Relaxed surfaces of Ga2As2Te5 (C2/m)

Miller indices refer to the conventional cell with roughly a = 6.9 Å, b = 4.1 Å, c = 17.0 Å, beta = 93.8°. A slab's termination, or an adsorbate's site, needn't be the most stable one. Unless it was free, the lattice is the bulk crystal's, which may come from another functional.

A (001) slab (2 As, 2 Ga and 5 Te atoms), relaxed in r2SCAN+rVV10:
9
Lattice="4.0902 0 0 2.0451 3.6119 0 0 0 28.0699" pbc="T T F"
Te 4.09 3.409 7.117
Ga 4.09 1.032 8.376
Te 2.045 3.183 10.62
As 2.045 0.544 12.27
Te 4.09 1.835 14.035
As 2.045 3.127 15.8
Te 2.045 0.487 17.45
Ga 4.09 2.639 19.694
Te 4.09 0.261 20.953
